Relaxed crystal structures

YbOs2P2 (P21/m), relaxed in r2SCAN:
{"group": "P2_1/m", "cell": {"a": 7.987, "b": 4.035, "c": 5.989, "beta": 109.47}, "sites": [["Yb", "2e", 0.7309, 0.25, 0.9333], ["Os", "2e", 0.8739, 0.25, 0.4971], ["Os", "2e", 0.3741, 0.25, 0.499], ["P", "2e", 0.0735, 0.25, 0.2901], ["P", "2e", 0.5695, 0.25, 0.2874]]}

LaRu2P2 (P21/m), relaxed in r2SCAN:
{"group": "P2_1/m", "cell": {"a": 7.947, "b": 4.059, "c": 6.273, "beta": 108}, "sites": [["La", "2e", 0.7326, 0.25, 0.939], ["Ru", "2e", 0.8739, 0.25, 0.4968], ["Ru", "2e", 0.376, 0.25, 0.5091], ["P", "2e", 0.0818, 0.25, 0.309], ["P", "2e", 0.5699, 0.25, 0.3025]]}

HeLa2Ru4P4 (Pm), no spin, relaxed in r2SCAN:
{"group": "Pm", "cell": {"a": 7.937, "b": 4.094, "c": 6.336, "beta": 107.72}, "sites": [["La", "1a", 0.7326, 0, 0.939], ["Ru", "1a", 0.8824, 0, 0.5187], ["Ru", "1a", 0.3828, 0, 0.5242], ["P", "1a", 0.0879, 0, 0.3295], ["P", "1a", 0.5802, 0, 0.3225], ["La", "1b", 0.2754, 0.5, 0.0797], ["Ru", "1b", 0.1354, 0.5, 0.5226], ["Ru", "1b", 0.6318, 0.5, 0.5113], ["P", "1b", 0.9265, 0.5, 0.7069], ["P", "1b", 0.4352, 0.5, 0.7116], ["He", "1b", 0.8037, 0.5, 0.1438]]}

LaRu2P2 (Immm), relaxed in r2SCAN:
{"group": "Immm", "cell": {"a": 8.007, "b": 4.035, "c": 22.964}, "sites": [["La", "4f", 0.2488, 0.5, 0], ["La", "4i", 0, 0, 0.2334], ["Ru", "4j", 0.5, 0, 0.3816], ["Ru", "4i", 0, 0, 0.38], ["Ru", "8m", 0.2509, 0, 0.1198], ["P", "4i", 0, 0, 0.0698], ["P", "4j", 0.5, 0, 0.0711], ["P", "8m", 0.2544, 0, 0.329]]}
